Relaxed structures from a DFT study of Hf(NEt2)4 adsorbed on hydroxylated anatase TiO2(001), with 4.7 terminal OH per nm²

They can include metastable forms and reference structures, such as a clean host or a free molecule. Learned potentials proposed many of the starting structures, and made any amorphous part.

The free adsorbate (C16H40HfN4), relaxed in r2SCAN+rVV10:
61
C16H40HfN4
Hf 0.052 0.103 -0.156
C -4.022 -0.661 -0.615
C -3.084 0.008 0.387
N -1.765 -0.592 0.45
C -1.689 -1.881 1.128
C -1.935 -1.84 2.635
H -3.595 -0.625 -1.62
H -4.198 -1.708 -0.363
H -4.991 -0.158 -0.635
H -2.961 1.06 0.114
H -3.56 0.015 1.378
H -2.369 -2.61 0.662
H -0.682 -2.294 0.967
H -1.176 -1.232 3.128
H -2.917 -1.429 2.876
H -1.889 -2.848 3.053
C 1.006 -3.781 -1.098
C 0.269 -2.577 -1.681
N 0.902 -1.291 -1.405
C 2.158 -1.143 -2.123
C 2.655 0.292 -2.168
H 0.454 -4.702 -1.296
H 1.12 -3.673 -0.016
H 2.001 -3.891 -1.53
H 0.175 -2.711 -2.771
H -0.752 -2.558 -1.291
H 2.034 -1.508 -3.156
H 2.943 -1.773 -1.676
H 2.807 0.698 -1.163
H 1.946 0.939 -2.686
H 3.615 0.345 -2.685
C -2.182 2.577 -2.391
C -0.986 1.639 -2.25
N -0.122 1.904 -1.104
C 0.593 3.156 -1.224
C 1.575 3.401 -0.092
H -2.767 2.602 -1.47
H -1.861 3.594 -2.614
H -2.832 2.248 -3.205
H -0.402 1.657 -3.187
H -1.374 0.606 -2.17
H -0.109 4.002 -1.263
H 1.137 3.177 -2.186
H 2.289 2.581 0.002
H 2.131 4.323 -0.271
H 1.061 3.5 0.864
C -0.419 1.723 2.624
C 0.951 1.061 2.676
N 1.259 0.277 1.49
C 2.557 -0.377 1.585
C 2.585 -1.575 2.531
H -0.541 2.324 1.718
H -0.55 2.385 3.481
H -1.22 0.983 2.637
H 1.723 1.839 2.802
H 0.999 0.442 3.583
H 3.319 0.355 1.899
H 2.852 -0.725 0.59
H 3.575 -2.038 2.538
H 1.859 -2.325 2.208
H 2.345 -1.291 3.556

A slab (H24O156Ti72), relaxed in r2SCAN+rVV10 with the first 126 atoms held:
252
Lattice="16.0162 0 0 0 16.0162 0 0 0 29" pbc="T T F"
H 9.958 5.551 5
H 1.95 13.559 5
H 14.754 0.463 5.51
H 6.746 8.471 5.51
H 10.25 1.409 5.616
H 2.242 9.417 5.616
O 10.219 4.954 5.709
H 6.497 6.484 5.725
O 2.211 12.962 5.709
H 14.505 14.492 5.725
H 12.298 1.502 5.768
O 13.131 2.053 5.821
H 9.249 3.735 5.76
O 5.84 5.739 5.788
O 7.384 7.803 5.818
H 4.29 9.51 5.768
O 5.123 10.061 5.821
H 1.241 11.743 5.76
O 13.848 13.747 5.788
O 15.392 15.811 5.818
O 10.915 0.749 5.883
O 8.667 2.93 5.881
O 2.907 8.757 5.883
O 0.658 10.938 5.881
O 6.492 1.167 6.598
O 1.571 1.506 6.622
O 3.839 3.863 6.621
O 14.852 4.218 6.598
O 1.2 6.479 6.627
O 14.5 9.176 6.598
O 9.579 9.515 6.622
O 11.848 11.871 6.621
O 6.844 12.226 6.598
O 9.208 14.487 6.627
O 12.167 6.858 6.658
O 4.159 14.866 6.658
Ti 13.693 2.987 7.22
Ti 5.073 5.052 7.205
Ti 11.011 5.653 7.233
Ti 5.685 10.995 7.22
Ti 13.081 13.06 7.205
Ti 3.003 13.661 7.233
Ti 0.365 0.361 7.269
Ti 7.715 2.343 7.252
Ti 2.356 7.69 7.28
Ti 8.373 8.369 7.269
Ti 15.723 10.351 7.252
Ti 10.364 15.698 7.28
Ti 5.368 0.027 7.417
Ti 2.706 2.705 7.414
Ti 0.011 5.345 7.405
Ti 13.376 8.035 7.417
Ti 10.714 10.713 7.414
Ti 8.019 13.353 7.405
O 12.133 4.129 7.643
O 9.47 6.822 7.65
O 4.125 12.137 7.643
O 1.462 14.83 7.65
O 6.531 3.824 7.693
O 3.888 6.589 7.657
O 14.539 11.832 7.693
O 11.896 14.597 7.657
O 9.057 1.023 7.778
O 4.028 1.355 7.785
O 14.994 1.624 7.752
O 1.326 3.99 7.78
O 14.694 6.686 7.775
O 1.049 9.031 7.778
O 12.036 9.363 7.785
O 6.986 9.632 7.752
O 9.335 11.998 7.78
O 6.686 14.694 7.775
O 0.06 0.046 9.237
O 10.711 0.019 9.233
O 8.052 2.701 9.218
O 13.377 2.707 9.204
O 5.367 5.364 9.187
O 10.733 5.395 9.197
O 2.703 8.027 9.233
O 8.069 8.054 9.237
O 0.044 10.709 9.218
O 5.369 10.715 9.204
O 2.725 13.403 9.197
O 13.375 13.373 9.187
O 5.392 0.047 9.333
O 2.711 2.708 9.337
O 0.035 5.372 9.328
O 13.4 8.055 9.333
O 10.719 10.716 9.337
O 8.043 13.38 9.328
Ti 6.707 4.029 9.633
Ti 12.032 4.013 9.639
Ti 4.057 6.707 9.639
Ti 9.362 6.693 9.65
Ti 4.024 12.021 9.639
Ti 14.715 12.037 9.633
Ti 1.354 14.701 9.65
Ti 12.065 14.715 9.639
Ti 4.034 1.363 9.728
Ti 9.363 1.35 9.663
Ti 14.718 1.375 9.658
Ti 1.37 4.038 9.727
Ti 14.708 6.693 9.728
Ti 1.355 9.358 9.663
Ti 6.71 9.383 9.658
Ti 12.042 9.371 9.728
Ti 9.378 12.046 9.727
Ti 6.7 14.701 9.728
O 2.705 0.021 10.096
O 8.034 0.018 10.125
O 13.389 0.027 10.058
O 0.03 2.708 10.119
O 5.373 2.7 10.103
O 10.705 2.7 10.059
O 2.707 5.369 10.093
O 8.041 5.367 10.06
O 13.372 5.361 10.093
O 0.026 8.026 10.125
O 5.381 8.035 10.058
O 10.713 8.029 10.096
O 2.697 10.708 10.059
O 8.038 10.716 10.119
O 13.381 10.708 10.103
O 0.033 13.375 10.06
O 5.364 13.369 10.093
O 10.715 13.377 10.093
O 12.051 4.018 11.607
O 9.364 6.696 11.636
O 4.043 12.026 11.608
O 1.356 14.704 11.636
O 4.04 1.359 11.687
O 9.377 1.375 11.694
O 14.705 1.355 11.656
O 1.362 4.031 11.67
O 6.714 4.037 11.68
O 4.055 6.7 11.672
O 14.709 6.694 11.699
O 1.369 9.383 11.694
O 6.697 9.363 11.656
O 12.049 9.367 11.687
O 9.37 12.039 11.67
O 14.722 12.045 11.68
O 6.701 14.702 11.699
O 12.063 14.708 11.672
Ti 2.693 0.011 12.028
Ti 0.019 2.685 12.039
Ti 13.372 5.353 12.03
Ti 10.701 8.019 12.028
Ti 8.027 10.693 12.039
Ti 5.364 13.361 12.03
Ti 13.367 0.018 12.106
Ti 8.057 0.055 12.126
Ti 5.385 2.711 12.127
Ti 10.725 2.703 12.083
Ti 2.709 5.37 12.096
Ti 8.031 5.35 12.096
Ti 5.359 8.026 12.106
Ti 0.049 8.063 12.126
Ti 2.717 10.711 12.084
Ti 13.393 10.719 12.127
Ti 0.023 13.359 12.095
Ti 10.717 13.378 12.096
O 1.378 1.371 12.425
O 14.706 4.019 12.436
O 12.039 6.69 12.421
O 9.386 9.379 12.425
O 6.698 12.028 12.435
O 4.031 14.698 12.421
O 12.054 1.357 12.537
O 4.052 4.05 12.541
O 9.396 4.06 12.507
O 1.37 6.71 12.53
O 6.739 6.725 12.548
O 4.046 9.366 12.537
O 1.388 12.069 12.507
O 12.06 12.058 12.541
O 9.378 14.718 12.53
O 14.748 14.734 12.548
O 6.712 1.362 12.576
O 14.72 9.37 12.576
O 2.681 0.004 13.973
O 0.013 2.668 13.993
O 10.982 2.984 13.983
O 2.396 5.076 13.989
O 13.323 5.31 13.979
O 10.689 8.011 13.973
O 8.021 10.676 13.993
O 2.973 10.991 13.983
O 10.403 13.084 13.989
O 5.315 13.318 13.979
O 13.474 0.113 14.096
O 5.18 2.534 14.068
O 8.156 5.453 14.091
O 15.944 7.892 14.113
O 5.466 8.121 14.096
O 13.188 10.542 14.068
O 0.149 13.462 14.091
O 7.936 15.901 14.113
Ti 1.365 1.353 14.34
Ti 12.043 6.694 14.344
Ti 9.373 9.361 14.34
Ti 4.035 14.703 14.344
Ti 14.686 4.003 14.356
Ti 6.678 12.011 14.356
Ti 12.331 1.671 14.521
Ti 3.692 3.708 14.509
Ti 9.704 4.356 14.477
Ti 1.026 6.358 14.482
Ti 6.991 6.997 14.515
Ti 4.323 9.679 14.521
Ti 11.7 11.716 14.509
Ti 1.696 12.364 14.477
Ti 9.034 14.366 14.482
Ti 14.999 15.005 14.514
Ti 6.391 1.062 14.557
Ti 14.399 9.069 14.557
O 0.184 0.142 15.099
O 2.511 2.481 15.145
O 15.83 5.195 15.119
O 10.843 5.561 15.139
O 13.204 7.834 15.126
O 8.192 8.15 15.099
O 10.519 10.488 15.145
O 7.821 13.204 15.118
O 2.835 13.569 15.139
O 5.196 15.842 15.126
O 13.56 2.824 15.161
O 5.552 10.832 15.161
O 11.378 1.111 15.908
O 9.147 3.339 15.909
O 4.278 4.631 15.9
O 2.07 6.908 15.9
O 3.371 9.118 15.909
O 1.138 11.349 15.91
O 12.286 12.639 15.9
O 10.078 14.916 15.901
H 10.834 0.272 15.975
O 7.065 1.816 15.99
H 7.812 2.47 16.042
H 5.076 5.222 16.014
O 6.285 6.215 16.04
H 2.826 8.281 15.976
O 15.073 9.823 15.989
H 15.82 10.478 16.042
H 13.084 13.23 16.012
O 14.293 14.222 16.039
H 9.813 2.688 16.197
H 2.727 6.244 16.175
H 1.804 10.7 16.2
H 10.734 14.251 16.176
H 6.865 6.029 16.787
H 14.875 14.029 16.782
